Relaxed crystal structures

Cs6O (I4/mmm), relaxed in r2SCAN:
{"group": "I4/mmm", "cell": {"a": 6.169, "c": 29.748}, "sites": [["Cs", "4e", 0, 0, 0.3064], ["O", "2a", 0, 0, 0], ["Cs", "4c", 0, 0.5, 0], ["Cs", "4e", 0, 0, 0.0912]]}

Cs2Rb4O (I4/mmm), relaxed in r2SCAN:
{"group": "I4/mmm", "cell": {"a": 5.871, "c": 28.523}, "sites": [["Rb", "4e", 0, 0, 0.3005], ["O", "2a", 0, 0, 0], ["Rb", "4c", 0, 0.5, 0], ["Cs", "4e", 0, 0, 0.0955]]}

Rb2K4O (I4/mmm), relaxed in r2SCAN:
{"group": "I4/mmm", "cell": {"a": 5.413, "c": 28.637}, "sites": [["Rb", "4e", 0, 0, 0.3082], ["K", "4c", 0, 0.5, 0], ["K", "4e", 0, 0, 0.0891], ["O", "2a", 0, 0, 0]]}

K6O (I4/mmm), relaxed in r2SCAN:
{"group": "I4/mmm", "cell": {"a": 5.422, "c": 25.848}, "sites": [["K", "4e", 0, 0, 0.301], ["K", "4c", 0, 0.5, 0], ["K", "4e", 0, 0, 0.0988], ["O", "2a", 0, 0, 0]]}

Rb2K4O (P21/m), relaxed in r2SCAN:
{"group": "P2_1/m", "cell": {"a": 8.132, "b": 29.831, "c": 8.162, "beta": 118.89}, "sites": [["Rb", "2a", 0, 0, 0], ["Rb", "4f", 0.6672, 0.0232, 0.3329], ["Rb", "2e", 0.0599, 0.25, 0.4195], ["K", "2e", 0.3407, 0.25, 0.9014], ["K", "2e", 0.5463, 0.25, 0.6337], ["K", "4f", 0.6066, 0.3575, 0.9105], ["K", "4f", 0.3068, 0.3589, 0.3898], ["K", "4f", 0.0828, 0.3587, 0.699], ["O", "4f", 0.329, 0.3125, 0.6636]]}

Rb2K4O (P-6m2), relaxed in r2SCAN:
{"group": "P-6m2", "cell": {"a": 14.085, "c": 8.326}, "sites": [["O", "3j", 0.0892, 0.9108, 0], ["K", "3j", 0.8827, 0.1173, 0], ["K", "6n", 0.1575, 0.8425, 0.2233], ["K", "2g", 0, 0, 0.1936], ["K", "1d", "1/3", "2/3", 0.5], ["Rb", "3k", 0.7855, 0.2145, 0.5], ["Rb", "3j", 0.5375, 0.4625, 0]]}

K6O (P63/m), relaxed in r2SCAN:
{"group": "P6_3/m", "cell": {"a": 7.968, "c": 28.816}, "sites": [["K", "2b", 0, 0, 0], ["K", "4f", "1/3", "2/3", 0.0165], ["K", "6h", 0.4302, 0.0872, 0.25], ["K", "12i", 0.0704, 0.388, 0.6387], ["O", "4f", "1/3", "2/3", 0.6861]]}

K6O (P-3m1), relaxed in r2SCAN:
{"group": "P-3m1", "cell": {"a": 4.82, "c": 17.015}, "sites": [["O", "1a", 0, 0, 0], ["K", "2d", "1/3", "2/3", 0.0361], ["K", "2c", 0, 0, 0.1702], ["K", "2d", "1/3", "2/3", 0.3862]]}
